Relaxed point defects in KAl5Sb4Te2 (I-4m2)

Each is one defect in a periodic cell, named by the atoms that it adds and removes. Nearby atoms may have rearranged, and its site needn't be the most stable one. Unless it was free, the lattice is the bulk crystal's, which may come from another functional.

One Te vacancy (Al25K5Sb20Te9, charge +2), relaxed in r2SCAN+rVV10:
59
Lattice="8.6187 -4.3094 0 4.3094 8.6187 0 2.1547 -2.1547 19.7227" pbc="T T T"
Sb 8.616 -2.158 1.497
Sb 8.596 2.144 1.52
Sb 4.285 2.17 1.55
Sb 4.335 6.474 1.516
Sb 4.329 -2.162 1.552
Al 10.777 2.155 3.01
Al 6.509 -2.145 3.062
Al 2.108 2.149 3.062
Al 6.448 2.18 3.072
Al 6.479 6.439 3.076
Sb 2.22 -0.001 4.649
Sb 6.403 0.006 4.65
Sb 10.828 0.002 4.628
Sb 10.723 4.31 4.624
Sb 6.467 4.309 4.687
Al 8.618 0.646 5.84
Al 12.933 3.668 5.838
Al 4.319 4.223 6.249
Al 8.616 4.407 6.248
Al 4.313 0.004 6.289
Te 4.508 -2.122 7.845
Te 4.123 2.132 7.845
Te 12.958 2.066 7.838
Te 8.597 2.253 7.835
K 6.459 4.311 10.018
K 2.196 -0.079 10.062
K 10.778 0.044 10.065
K 6.417 0.08 10.066
K 10.766 4.265 10.069
Te 8.615 -2.158 11.866
Te 4.306 -2.172 11.962
Te 12.929 2.146 11.958
Te 4.3 2.17 11.964
Te 8.61 2.162 11.955
Al 6.474 -2.155 13.5
Al 10.752 -2.157 13.503
Al 6.455 2.164 13.536
Al 10.768 2.15 13.532
Al 6.464 6.463 13.54
Sb 6.468 -0.005 15.043
Sb 10.778 4.314 15.044
Sb 10.761 -4.301 15.055
Sb 10.756 -0.012 15.051
Sb 6.466 4.313 15.068
Al 8.611 -4.311 16.604
Al 4.311 0.002 16.588
Al 8.61 -0.001 16.607
Al 12.918 -0.004 16.591
Al 8.629 4.312 16.603
Sb 4.324 -2.149 18.148
Sb 12.919 2.148 18.147
Sb 4.313 2.155 18.143
Sb 8.603 -2.157 18.155
Sb 8.624 2.156 18.154
Al 6.461 -2.151 19.718
Al 10.77 -2.153 19.669
Al 6.463 2.156 19.689
Al 10.775 2.156 19.699
Al 6.467 6.459 19.665

One Te vacancy (Al25K5Sb20Te9, charge -2), relaxed in r2SCAN+rVV10:
59
Lattice="8.6187 -4.3094 0 4.3094 8.6187 0 2.1547 -2.1547 19.7227" pbc="T T T"
Al 4.306 0.003 0.037
Al 8.629 0 0.028
Al 4.31 4.302 0.033
Al 8.622 4.317 0.036
Al 12.92 4.31 0.029
Sb 8.618 -2.154 1.574
Sb 4.309 -2.149 1.592
Sb 4.305 2.153 1.594
Sb 8.651 2.159 1.574
Sb 4.277 6.459 1.573
Al 6.496 2.115 3.148
Al 6.431 6.502 3.148
Al 6.466 -2.157 3.185
Al 2.15 2.161 3.187
Al 10.774 2.157 3.232
Sb 6.462 4.31 4.646
Sb 2.031 0.004 4.732
Sb 6.584 -0.004 4.735
Sb 10.651 -0.014 4.757
Sb 10.9 4.329 4.757
Al 4.307 0.004 6.097
Al 4.274 4.283 6.179
Al 8.655 4.339 6.174
Al 8.644 -3.905 6.653
Al 8.595 -0.401 6.652
Te 4.434 -2.092 7.728
Te 4.181 2.098 7.735
Te 12.974 2.041 7.754
Te 8.57 2.278 7.753
K 10.723 0.052 9.616
K 10.822 4.261 9.615
K 2.106 -0.079 9.657
K 6.507 0.085 9.656
K 6.461 4.31 9.65
Te 8.616 -2.16 11.838
Te 4.3 -2.157 11.9
Te 12.922 2.148 11.928
Te 4.312 2.158 11.897
Te 8.623 2.163 11.925
Al 6.465 -2.157 13.444
Al 10.769 -2.152 13.446
Al 6.462 2.155 13.48
Al 10.771 2.154 13.494
Al 6.462 6.463 13.484
Sb 10.768 -4.298 15.028
Sb 6.466 -0.01 15.026
Sb 10.766 -0.012 15.036
Sb 6.465 4.307 15.043
Sb 10.774 4.321 15.035
Al 8.617 -4.301 16.609
Al 4.309 -0.004 16.599
Al 8.614 -0.004 16.612
Al 12.924 -0.003 16.608
Al 8.621 4.312 16.613
Sb 4.307 -2.153 18.171
Sb 8.618 -2.152 18.177
Sb 4.317 2.148 18.161
Sb 8.623 2.154 18.172
Sb 12.923 2.159 18.162

One Te vacancy (Al25K5Sb20Te9, charge +1, atomic moments summing to 0.3 μB), loosely relaxed in r2SCAN+rVV10:
59
Lattice="8.6187 -4.3094 0 4.3094 8.6187 0 2.1547 -2.1547 19.7227" pbc="T T T"
Al 4.297 0.006 0.006
Al 8.627 4.285 0.002
Sb 8.603 -2.166 1.52
Sb 4.28 2.174 1.548
Sb 4.334 -2.169 1.551
Sb 8.596 2.126 1.562
Sb 4.3 6.465 1.555
Al 6.493 -2.139 3.103
Al 6.427 2.109 3.115
Al 10.755 2.076 3.12
Al 2.111 2.164 3.08
Al 6.479 6.416 3.078
Sb 2.232 -0.014 4.639
Sb 10.795 -0.059 4.721
Sb 6.45 -0.022 4.709
Sb 6.486 4.28 4.687
Sb 10.703 4.296 4.656
Al 8.632 1.263 5.488
Al 12.937 3.693 5.829
Al 4.336 4.208 6.231
Al 4.33 -0.004 6.272
Al 8.607 4.346 6.307
Te 4.47 -2.108 7.85
Te 4.155 2.117 7.847
Te 12.979 2.068 7.817
Te 8.592 2.265 7.92
K 10.765 0.044 9.941
K 2.209 -0.092 10.007
K 6.434 0.09 9.973
K 6.468 4.308 9.972
K 10.761 4.267 9.991
Te 8.617 -2.163 11.855
Te 4.311 -2.174 11.965
Te 12.928 2.141 11.951
Te 4.304 2.164 11.958
Te 8.614 2.15 11.961
Al 6.479 -2.165 13.496
Al 10.756 -2.16 13.494
Al 6.458 2.146 13.533
Al 10.771 2.144 13.527
Al 6.464 6.451 13.534
Sb 10.759 -4.307 15.049
Sb 6.469 -0.018 15.05
Sb 10.757 -0.016 15.05
Sb 10.784 4.307 15.047
Sb 6.464 4.298 15.066
Al 8.615 -4.317 16.618
Al 4.305 -0.008 16.596
Al 8.612 -0.004 16.618
Al 12.917 -0.011 16.599
Al 8.629 4.302 16.608
Sb 4.305 2.148 18.149
Sb 4.312 -2.16 18.154
Sb 8.602 -2.161 18.166
Sb 12.925 2.138 18.159
Sb 8.625 2.151 18.169
Al 10.767 -2.155 19.698
Al 6.455 2.165 19.707
Al 6.467 6.443 19.702

One Sb vacancy (Al25K5Sb19Te10, charge +3), relaxed in r2SCAN+rVV10:
59
Lattice="8.6187 -4.3094 0 4.3094 8.6187 0 2.1547 -2.1547 19.7227" pbc="T T T"
Al 4.309 0.002 0.003
Sb 4.335 -2.175 1.505
Sb 4.269 2.184 1.5
Sb 8.595 2.129 1.6
Sb 4.329 6.496 1.601
Al 6.407 2.179 3.117
Al 10.772 2.158 3.109
Al 6.513 6.443 3.123
Al 6.08 -2.157 3.445
Al 2.538 2.163 3.452
Sb 2.138 -0.06 4.715
Sb 6.487 0.065 4.71
Sb 10.765 0.069 4.735
Sb 10.793 4.249 4.731
Sb 6.465 4.309 4.683
Al 8.624 -4.3 6.312
Al 4.314 -0.001 6.296
Al 8.62 -0.006 6.309
Al 4.341 4.337 6.283
Al 8.595 4.288 6.278
Te 4.324 -2.167 7.802
Te 8.623 -2.152 7.823
Te 8.614 2.149 7.827
Te 4.307 2.168 7.802
Te 12.936 2.167 7.834
K 2.168 -0.003 9.937
K 6.455 0.003 9.936
K 10.782 0.001 9.934
K 6.462 4.308 9.934
K 10.771 4.3 9.933
Te 4.315 -2.161 11.92
Te 8.616 -2.16 11.916
Te 8.619 2.149 11.924
Te 12.927 2.147 11.933
Te 4.308 2.16 11.93
Al 6.467 -2.156 13.465
Al 10.765 -2.15 13.459
Al 10.768 2.147 13.47
Al 6.469 2.158 13.468
Al 6.47 6.457 13.46
Sb 10.772 -4.309 14.992
Sb 6.463 0.002 15.008
Sb 10.749 -0.006 15.018
Sb 6.487 4.312 15.016
Sb 10.773 4.307 15.006
Al 8.629 -4.315 16.505
Al 4.297 0.006 16.506
Al 12.929 0.001 16.499
Al 8.599 0.018 16.553
Al 8.637 4.288 16.552
Sb 8.555 -2.184 18.103
Sb 4.375 -2.128 18.101
Sb 4.376 2.147 18.094
Sb 8.622 2.153 18.149
Sb 12.866 2.165 18.094
Al 10.773 -1.761 19.371
Al 6.468 6.075 19.371
Al 10.76 2.106 19.706
Al 6.481 2.211 19.704

One Sb vacancy (Al25K5Sb19Te10, charge -3), relaxed in r2SCAN+rVV10:
59
Lattice="8.6187 -4.3094 0 4.3094 8.6187 0 2.1547 -2.1547 19.7227" pbc="T T T"
Sb 4.282 -2.191 1.454
Sb 8.619 -2.156 1.499
Sb 4.314 2.158 1.471
Sb 8.625 2.161 1.501
Sb 4.341 6.511 1.454
Al 6.443 -2.168 3.027
Al 2.17 2.166 3.047
Al 6.458 2.153 3.049
Al 10.802 2.177 3.028
Al 6.468 6.474 3.049
Sb 2.171 0.009 4.635
Sb 6.464 -0.01 4.619
Sb 10.79 0.019 4.618
Sb 6.465 4.316 4.627
Sb 10.779 4.314 4.632
Al 8.628 -4.3 6.201
Al 4.322 0.005 6.209
Al 8.627 0.005 6.185
Al 4.317 4.323 6.206
Al 8.621 4.309 6.2
Te 4.322 -2.159 7.783
Te 8.629 -2.143 7.77
Te 4.318 2.166 7.779
Te 8.619 2.154 7.776
Te 12.927 2.168 7.785
K 2.175 -0.049 10.129
K 6.463 -0.005 10.129
K 10.749 0.031 10.132
K 6.515 4.291 10.247
K 10.717 4.304 10.241
Te 8.634 -2.156 11.983
Te 4.28 2.137 11.985
Te 12.927 2.142 12.039
Te 4.356 -2.102 12.119
Te 8.557 2.079 12.13
Al 10.767 -2.16 13.551
Al 10.732 2.244 13.605
Al 6.5 6.353 13.61
Al 6.787 -1.335 13.873
Al 6.115 1.301 13.892
Sb 6.494 -4.014 14.977
Sb 6.431 3.993 14.982
Sb 10.921 -4.342 15.125
Sb 10.621 0.02 15.129
Al 8.002 -0.212 16.218
Al 4.916 0.214 16.222
Al 8.619 4.308 16.524
Al 8.644 -4.273 16.561
Al 12.902 -0.038 16.562
Sb 4.369 -2.016 17.94
Sb 8.571 2.017 17.943
Sb 8.629 -2.101 18.112
Sb 4.313 2.104 18.116
Sb 12.931 2.155 18.097
Al 6.442 -2.178 19.603
Al 10.778 -2.151 19.646
Al 2.228 -2.097 19.557
Al 10.709 2.105 19.562
Al 6.499 2.185 19.606

One Sb vacancy (Al25K5Sb19Te10, charge +1), relaxed in r2SCAN+rVV10:
59
Lattice="8.6187 -4.3094 0 4.3094 8.6187 0 2.1547 -2.1547 19.7227" pbc="T T T"
Sb 4.291 -2.183 1.509
Sb 8.598 -2.122 1.495
Sb 8.639 2.125 1.498
Sb 4.31 2.155 1.523
Sb 4.33 6.495 1.51
Al 6.452 -2.162 3.078
Al 6.475 2.136 3.076
Al 2.145 2.172 3.071
Al 10.787 2.169 3.076
Al 6.467 6.465 3.095
Sb 2.152 0.015 4.633
Sb 6.463 -0.009 4.646
Sb 10.781 0.01 4.634
Sb 6.476 4.295 4.634
Sb 10.776 4.313 4.646
Al 8.625 -4.311 6.198
Al 4.303 0.009 6.201
Al 8.628 -0.001 6.199
Al 4.318 4.307 6.192
Al 8.621 4.309 6.202
Te 4.304 -2.153 7.779
Te 8.629 -2.157 7.785
Te 4.307 2.162 7.788
Te 8.628 2.156 7.785
Te 12.939 2.151 7.766
K 6.465 -0.002 9.801
K 2.178 -0.004 9.867
K 10.755 0.008 9.862
K 6.456 4.269 9.873
K 10.79 4.344 9.861
Te 12.926 2.152 11.949
Te 4.394 -2.128 12.07
Te 8.56 -2.081 12.09
Te 4.375 2.072 12.099
Te 8.529 2.119 12.08
Al 10.771 2.223 13.522
Al 6.464 6.388 13.521
Al 10.776 -2.159 13.58
Al 6.47 -1.992 13.713
Al 6.461 1.961 13.738
Sb 10.899 -4.368 15.069
Sb 10.652 0.051 15.068
Sb 6.424 4.24 15.123
Sb 10.814 4.371 15.126
Al 4.604 -0.02 16.444
Al 8.327 0.026 16.442
Al 8.705 -4.316 16.638
Al 12.846 0.009 16.637
Al 8.618 4.311 16.641
Sb 4.368 -2.11 18.102
Sb 8.577 -2.096 18.07
Sb 4.352 2.1 18.072
Sb 8.562 2.114 18.103
Sb 12.93 2.155 18.172
Al 10.774 -2.153 19.616
Al 6.476 -2.169 19.711
Al 2.183 -2.115 19.679
Al 10.748 2.116 19.68
Al 6.454 2.172 19.712

One Sb vacancy (Al25K5Sb19Te10, charge -1), relaxed in r2SCAN+rVV10:
59
Lattice="8.6187 -4.3094 0 4.3094 8.6187 0 2.1547 -2.1547 19.7227" pbc="T T T"
Sb 4.309 -2.213 1.532
Sb 8.597 -2.145 1.505
Sb 8.642 2.145 1.508
Sb 4.312 2.154 1.473
Sb 4.312 6.524 1.528
Al 6.461 2.15 3.048
Al 2.162 2.162 3.045
Al 6.463 -2.163 3.089
Al 10.78 2.17 3.088
Al 6.465 6.467 3.086
Sb 2.163 0.016 4.633
Sb 6.466 0.006 4.636
Sb 10.785 -0.001 4.63
Sb 6.463 4.299 4.632
Sb 10.779 4.313 4.663
Al 8.632 -4.311 6.209
Al 4.312 0.009 6.201
Al 8.629 0.004 6.193
Al 4.315 4.308 6.204
Al 8.613 4.312 6.203
Te 4.3 -2.15 7.774
Te 8.632 -2.152 7.775
Te 4.305 2.16 7.784
Te 8.628 2.157 7.777
Te 12.937 2.152 7.787
K 6.462 -0.001 9.869
K 2.152 -0.014 10.022
K 10.774 0.01 10.022
K 6.445 4.289 10.028
K 10.793 4.32 10.02
Te 4.319 -2.164 11.984
Te 8.628 -2.127 11.996
Te 4.287 2.123 11.99
Te 8.6 2.146 11.988
Te 12.926 2.148 12.081
Al 6.465 -1.438 13.523
Al 6.444 1.435 13.524
Al 10.768 -2.156 13.586
Al 10.715 2.291 13.602
Al 6.517 6.324 13.602
Sb 6.52 -3.962 14.986
Sb 6.408 3.953 14.984
Sb 2.493 -0.059 15.136
Sb 10.436 0.057 15.139
Al 8.747 -4.261 16.539
Al 12.803 -0.053 16.539
Al 8.62 4.307 16.532
Al 5.02 -0.017 16.603
Al 7.925 0.015 16.614
Sb 4.338 -2.154 18.107
Sb 8.606 -2.122 18.125
Sb 4.335 2.115 18.123
Sb 8.604 2.153 18.11
Sb 12.932 2.153 18.057
Al 10.771 -6.429 19.634
Al 10.787 2.121 19.639
Al 6.464 -2.23 19.695
Al 10.779 -2.155 19.653
Al 6.474 2.229 19.694

One Sb vacancy (Al25K5Sb19Te10, charge -2, atomic moments summing to 0.4 μB), relaxed in r2SCAN+rVV10:
59
Lattice="8.6187 -4.3094 0 4.3094 8.6187 0 2.1547 -2.1547 19.7227" pbc="T T T"
Sb 4.292 -2.199 1.489
Sb 8.608 -2.149 1.5
Sb 4.314 2.157 1.473
Sb 8.637 2.151 1.502
Sb 4.332 6.519 1.484
Al 2.166 2.164 3.047
Al 6.462 2.15 3.048
Al 6.451 -2.167 3.055
Al 10.795 2.176 3.053
Al 6.466 6.469 3.068
Sb 2.167 0.011 4.634
Sb 6.465 -0.004 4.627
Sb 10.788 0.012 4.623
Sb 6.464 4.306 4.633
Sb 10.781 4.313 4.649
Al 8.631 -4.307 6.207
Al 4.317 0.008 6.206
Al 8.629 0.002 6.19
Al 4.315 4.314 6.207
Al 8.619 4.311 6.204
Te 4.313 -2.153 7.784
Te 8.63 -2.149 7.775
Te 4.312 2.162 7.786
Te 8.623 2.155 7.78
Te 12.931 2.159 7.789
K 6.463 -0.003 9.982
K 2.167 -0.035 10.081
K 10.759 0.024 10.088
K 6.472 4.292 10.133
K 10.756 4.309 10.124
Te 8.621 -2.145 11.988
Te 4.297 2.124 11.998
Te 4.358 -2.131 12.071
Te 8.541 2.109 12.098
Te 12.923 2.142 12.066
Al 10.766 -2.161 13.558
Al 10.717 2.266 13.612
Al 6.511 6.337 13.614
Al 6.598 -1.407 13.705
Al 6.298 1.365 13.741
Sb 6.51 -3.995 14.996
Sb 6.414 3.98 14.998
Sb 11.023 -4.35 15.123
Sb 10.52 0.03 15.127
Al 7.937 -0.096 16.387
Al 5.016 0.117 16.359
Al 8.618 4.312 16.542
Al 8.707 -4.266 16.551
Al 12.841 -0.045 16.554
Sb 4.36 -2.057 18.004
Sb 8.587 2.074 18.018
Sb 8.615 -2.105 18.111
Sb 4.326 2.102 18.11
Sb 12.931 2.155 18.079
Al 6.45 -2.2 19.643
Al 10.78 -2.154 19.642
Al 2.199 -2.105 19.588
Al 10.745 2.115 19.599
Al 6.487 2.205 19.646

One Sb vacancy (Al25K5Sb19Te10, charge -4, atomic moments summing to 0.4 μB), relaxed in r2SCAN+rVV10:
59
Lattice="8.6187 -4.3094 0 4.3094 8.6187 0 2.1547 -2.1547 19.7227" pbc="T T T"
Sb 4.296 -2.177 1.458
Sb 8.614 -2.14 1.477
Sb 8.625 2.147 1.475
Sb 4.313 2.157 1.467
Sb 4.327 6.495 1.456
Al 6.454 -2.163 3.025
Al 2.162 2.166 3.03
Al 6.465 2.153 3.031
Al 10.789 2.171 3.022
Al 6.467 6.474 3.035
Sb 2.165 0.011 4.627
Sb 6.467 -0.004 4.618
Sb 10.785 0.014 4.618
Sb 6.47 4.315 4.619
Sb 10.781 4.313 4.629
Al 8.627 -4.301 6.202
Al 4.32 0.007 6.202
Al 8.626 0.007 6.191
Al 4.32 4.319 6.199
Al 8.623 4.311 6.199
Te 4.32 -2.153 7.777
Te 8.622 -2.144 7.777
Te 4.323 2.165 7.778
Te 8.62 2.157 7.78
Te 12.93 2.163 7.781
K 2.159 -0.002 10.186
K 6.46 -0.009 10.241
K 10.76 -0.015 10.188
K 6.492 4.271 10.293
K 10.735 4.329 10.293
Te 8.605 -2.148 12.036
Te 4.313 2.128 12.034
Te 12.924 2.143 12.026
Te 4.313 -2.111 12.074
Te 8.602 2.089 12.077
Al 10.77 -2.164 13.559
Al 10.739 2.209 13.609
Al 6.49 6.394 13.61
Al 6.624 -1.355 13.993
Al 6.298 1.332 14
Sb 6.455 4.058 14.977
Sb 10.782 4.548 14.976
Sb 10.919 -4.335 15.134
Sb 10.625 0.01 15.133
Al 7.934 -0.089 16.114
Al 4.994 0.083 16.115
Al 8.634 -4.266 16.545
Al 12.913 -0.047 16.545
Al 8.619 4.308 16.551
Sb 4.359 -2.026 17.964
Sb 8.609 -2.049 18.044
Sb 4.327 2.047 18.047
Sb 8.579 2.024 17.963
Sb 12.932 2.154 18.092
Al 6.459 -2.172 19.581
Al 10.777 -2.152 19.57
Al 2.221 -2.112 19.562
Al 10.714 2.12 19.562
Al 6.479 2.178 19.581

One Al vacancy (Al24K5Sb20Te10, charge -3), relaxed in r2SCAN+rVV10:
59
Lattice="8.6187 -4.3094 0 4.3094 8.6187 0 2.1547 -2.1547 19.7227" pbc="T T T"
Al 8.616 -4.307 0.044
Al 4.32 -0.016 0.059
Al 8.634 -0.004 0.067
Al 4.297 4.317 0.072
Al 8.609 4.324 0.056
Sb 4.308 -2.155 1.615
Sb 8.63 -2.165 1.589
Sb 4.272 2.143 1.588
Sb 8.654 2.168 1.588
Sb 4.295 6.479 1.591
Al 6.464 2.156 3.111
Al 6.479 -2.276 3.199
Al 2.144 2.044 3.239
Al 10.783 2.27 3.239
Al 6.448 6.592 3.2
Sb 6.503 -0.018 4.618
Sb 10.774 0.002 4.646
Sb 6.43 4.332 4.616
Sb 1.882 -0.008 4.874
Sb 11.048 4.324 4.872
Al 4.253 -0.035 6.033
Al 8.679 4.351 6.035
Al 4.299 4.283 6.248
Al 8.634 0.031 6.252
Te 4.313 -2.15 7.671
Te 4.356 2.047 7.682
Te 8.584 2.27 7.684
Te 8.632 -1.874 7.922
Te 12.926 1.881 7.917
K 2.017 -0.013 9.287
K 10.92 4.328 9.286
K 6.432 0.041 9.701
K 6.502 4.268 9.697
K 10.775 0.002 9.8
Te 4.309 -2.158 11.925
Te 8.614 -2.18 11.965
Te 4.301 2.143 11.953
Te 8.618 2.167 11.95
Te 12.927 2.173 11.964
Al 6.455 -2.169 13.502
Al 10.761 -2.167 13.517
Al 6.46 2.152 13.51
Al 10.779 2.164 13.515
Al 6.469 6.476 13.499
Sb 10.782 -4.314 15.085
Sb 6.462 -0.01 15.068
Sb 10.768 -0.001 15.069
Sb 6.459 4.315 15.063
Sb 10.762 4.31 15.084
Al 8.618 -4.305 16.64
Al 4.319 -0.005 16.649
Al 8.616 -0.002 16.642
Al 12.924 0.005 16.636
Al 8.606 4.302 16.644
Sb 4.316 -2.164 18.197
Sb 8.631 -2.153 18.202
Sb 4.314 2.157 18.192
Sb 8.605 2.15 18.203
Sb 12.92 2.161 18.19

One Al vacancy (Al24K5Sb20Te10, charge -2, atomic moments summing to 0.5 μB), relaxed in r2SCAN+rVV10:
59
Lattice="8.6187 -4.3094 0 4.3094 8.6187 0 2.1547 -2.1547 19.7227" pbc="T T T"
Al 8.616 -4.306 0.031
Al 8.638 0.013 0.04
Al 4.292 4.304 0.045
Al 4.323 -0.016 0.056
Al 8.605 4.325 0.052
Sb 4.308 -2.156 1.628
Sb 8.624 -2.147 1.564
Sb 4.272 2.144 1.591
Sb 8.655 2.169 1.593
Sb 4.301 6.465 1.566
Al 6.464 2.156 3.108
Al 6.495 -2.257 3.187
Al 2.121 2.067 3.211
Al 10.807 2.248 3.214
Al 6.432 6.571 3.187
Sb 6.45 -0.01 4.633
Sb 6.483 4.324 4.629
Sb 10.775 0.002 4.654
Sb 1.811 -0.001 4.844
Sb 11.121 4.317 4.846
Al 4.195 -0.029 6.083
Al 8.736 4.344 6.082
Al 8.612 0.031 6.252
Al 4.321 4.282 6.25
Te 4.314 -2.152 7.687
Te 4.345 2.054 7.705
Te 8.592 2.261 7.702
Te 8.619 -1.949 7.837
Te 12.937 1.955 7.833
K 2.035 -0.003 9.455
K 10.903 4.315 9.451
K 6.479 0.013 9.763
K 10.776 0.002 9.771
K 6.451 4.295 9.763
Te 4.308 -2.158 11.918
Te 4.299 2.139 11.937
Te 8.618 2.169 11.94
Te 8.619 -2.18 11.953
Te 12.926 2.17 11.95
Al 6.457 -2.17 13.496
Al 10.767 -2.166 13.512
Al 6.458 2.154 13.502
Al 10.776 2.162 13.508
Al 6.467 6.475 13.495
Sb 10.781 -4.316 15.077
Sb 6.462 -0.009 15.056
Sb 10.768 0 15.062
Sb 6.462 4.316 15.057
Sb 10.762 4.309 15.076
Al 8.617 -4.304 16.633
Al 4.32 -0.01 16.636
Al 8.615 -0.002 16.629
Al 12.924 0.01 16.624
Al 8.608 4.303 16.638
Sb 4.319 -2.165 18.196
Sb 8.626 -2.149 18.196
Sb 8.608 2.147 18.197
Sb 4.314 2.157 18.171
Sb 12.916 2.162 18.189

One interstitial Te atom (Al25K5Sb20Te11, charge -2), loosely relaxed in r2SCAN+rVV10:
61
Lattice="8.6187 -4.3094 0 4.3094 8.6187 0 2.1547 -2.1547 19.7227" pbc="T T T"
Al 8.596 0.004 0.022
Al 8.62 4.323 0.011
Sb 4.429 2.115 1.426
Sb 8.532 -2.212 1.464
Sb 8.627 2.179 1.548
Sb 4.271 6.478 1.493
Sb 4.338 -2.165 1.592
Al 2.194 2.046 2.797
Al 10.782 2.105 3.133
Al 6.486 2.188 3.147
Al 6.41 6.478 3.067
Al 6.497 -2.177 3.222
Sb 10.752 -0.219 4.347
Sb 2.202 0.063 4.508
Sb 6.612 0.053 4.707
Sb 6.339 4.378 4.651
Sb 10.776 4.245 4.753
Al 4.358 0.057 6.111
Al 8.758 -4.167 6.206
Al 4.098 4.315 6.194
Al 8.502 4.448 6.213
Al 8.853 0.135 6.3
Te 10.872 1.394 7.419
Te 4.631 -2.041 7.684
Te 4.077 2.105 7.703
Te 5.318 6.871 7.705
Te 8.662 -2.081 7.795
Te 7.8 2.613 7.85
K 10.827 4.16 9.46
K 6.474 0.059 9.715
K 2.279 0.201 9.961
K 6.236 4.512 9.978
K 10.703 -0.248 10.185
Te 4.293 -2.165 11.909
Te 8.599 2.168 11.921
Te 12.868 2.211 11.948
Te 8.561 -2.212 11.977
Te 4.323 2.142 12.007
Al 6.408 -2.163 13.51
Al 10.735 -2.181 13.525
Al 6.496 2.138 13.526
Al 10.726 2.16 13.505
Al 6.441 6.453 13.471
Sb 10.777 -4.345 15.044
Sb 10.74 -0.011 15.035
Sb 6.447 4.309 15.04
Sb 10.742 4.309 15.049
Sb 6.453 -0.013 15.064
Al 8.61 -4.333 16.569
Al 4.301 -0.015 16.621
Al 8.607 -0.007 16.62
Al 12.896 -0.039 16.581
Al 8.599 4.318 16.603
Sb 8.641 -2.191 18.116
Sb 12.878 2.127 18.093
Sb 8.626 2.169 18.144
Sb 4.313 -2.169 18.167
Sb 4.288 2.138 18.163
Al 15.024 2.129 19.644
Al 6.508 -2.221 19.691
Al 6.47 2.157 19.696

One interstitial Te atom (Al25K5Sb20Te11, charge -1, atomic moments summing to 0.5 μB), loosely relaxed in r2SCAN+rVV10:
61
Lattice="8.6187 -4.3094 0 4.3094 8.6187 0 2.1547 -2.1547 19.7227" pbc="T T T"
Al 8.6 0.012 0.006
Sb 4.4 2.137 1.446
Sb 8.555 -2.187 1.476
Sb 8.62 2.184 1.535
Sb 4.279 6.491 1.48
Sb 4.323 -2.166 1.574
Al 2.186 2.125 2.863
Al 10.783 2.149 3.093
Al 6.483 2.174 3.124
Al 6.412 6.495 3.057
Al 6.481 -2.179 3.172
Sb 10.771 -0.111 4.43
Sb 2.229 0.085 4.513
Sb 6.331 4.372 4.617
Sb 6.611 0.021 4.671
Sb 10.805 4.26 4.732
Al 4.383 0.079 6.105
Al 8.517 4.424 6.131
Al 8.773 -4.144 6.173
Al 4.122 4.394 6.243
Al 8.831 0.159 6.295
Te 10.874 1.535 7.595
Te 7.758 2.416 7.64
Te 5.286 6.732 7.612
Te 4.565 -2.067 7.681
Te 4.047 2.15 7.721
Te 8.651 -2.066 7.796
K 10.787 4.274 9.681
K 6.456 0.003 9.821
K 2.231 0.127 9.963
K 6.33 4.377 9.979
K 10.719 -0.268 10.261
Te 4.293 -2.18 11.911
Te 8.601 2.152 11.901
Te 12.894 2.164 11.91
Te 8.565 -2.234 11.986
Te 4.327 2.105 12.002
Al 6.411 -2.168 13.518
Al 10.747 -2.193 13.536
Al 6.497 2.135 13.525
Al 10.747 2.156 13.481
Al 6.44 6.449 13.472
Sb 10.749 -0.006 15.023
Sb 6.449 4.307 15.036
Sb 10.746 4.296 15.039
Sb 10.771 -4.352 15.052
Sb 6.456 -0.015 15.06
Al 8.603 -4.327 16.578
Al 4.304 -0.01 16.615
Al 8.613 -0.009 16.607
Al 12.9 -0.026 16.581
Al 8.602 4.313 16.594
Sb 8.631 -2.18 18.124
Sb 12.888 2.135 18.106
Sb 8.622 2.163 18.132
Sb 4.319 -2.166 18.154
Sb 4.289 2.146 18.156
Al 15.044 2.151 19.644
Al 6.494 -2.201 19.698
Al 6.47 2.165 19.685
Al 10.766 2.17 19.714

One interstitial Sb atom (Al25K5Sb21Te10, charge +1), relaxed in r2SCAN+rVV10:
61
Lattice="8.6187 -4.3094 0 4.3094 8.6187 0 2.1547 -2.1547 19.7227" pbc="T T T"
Al 8.625 -0.007 0.007
Al 4.312 4.287 0.002
Al 8.614 4.307 0.004
Al 4.311 8.6 0.01
Sb 4.317 -2.158 1.538
Sb 8.617 -2.167 1.531
Sb 4.307 2.135 1.531
Sb 8.621 2.151 1.532
Sb 4.3 6.438 1.534
Al 6.47 -2.174 3.081
Al 6.462 2.113 3.064
Al 2.154 2.173 3.067
Al 10.767 2.151 3.08
Al 6.462 6.455 3.059
Sb 2.137 0.008 4.572
Sb 6.495 -0.03 4.628
Sb 10.733 0.009 4.628
Sb 6.477 4.281 4.568
Sb 10.771 4.297 4.626
Al 8.63 -4.244 6.132
Al 4.294 -0.061 6.069
Al 8.602 4.227 6.132
Al 4.318 4.353 6.064
Al 8.614 -0.011 6.226
Te 4.214 -2.228 7.642
Te 4.303 2.148 7.558
Te 13.029 2.211 7.638
Te 8.597 -2.154 7.793
Te 8.637 2.135 7.791
K 5.62 -0.047 9.588
K 11.61 0.034 9.589
K 2.053 0.049 9.746
K 10.774 4.303 9.682
K 6.565 4.243 9.751
Sb 8.617 -0.014 10.672
Te 4.281 -2.244 11.949
Te 12.959 2.213 11.947
Te 4.308 2.142 11.957
Te 8.609 -2.368 12.18
Te 8.634 2.342 12.179
Al 6.465 6.453 13.539
Al 6.332 -2.19 13.613
Al 10.883 -2.18 13.621
Al 6.357 2.155 13.618
Al 10.91 2.165 13.613
Sb 10.802 -4.35 15.108
Sb 6.451 -0.019 15.094
Sb 10.791 -0.005 15.093
Sb 6.432 4.326 15.104
Sb 10.778 4.296 15.151
Al 8.622 -0.01 16.628
Al 8.648 -4.305 16.663
Al 4.317 -0.028 16.672
Al 12.923 -0.003 16.675
Al 8.593 4.279 16.651
Sb 4.309 -2.188 18.185
Sb 8.63 -2.148 18.179
Sb 4.313 2.136 18.184
Sb 8.615 2.131 18.176
Sb 12.928 2.156 18.191
Al 6.467 -2.17 19.718
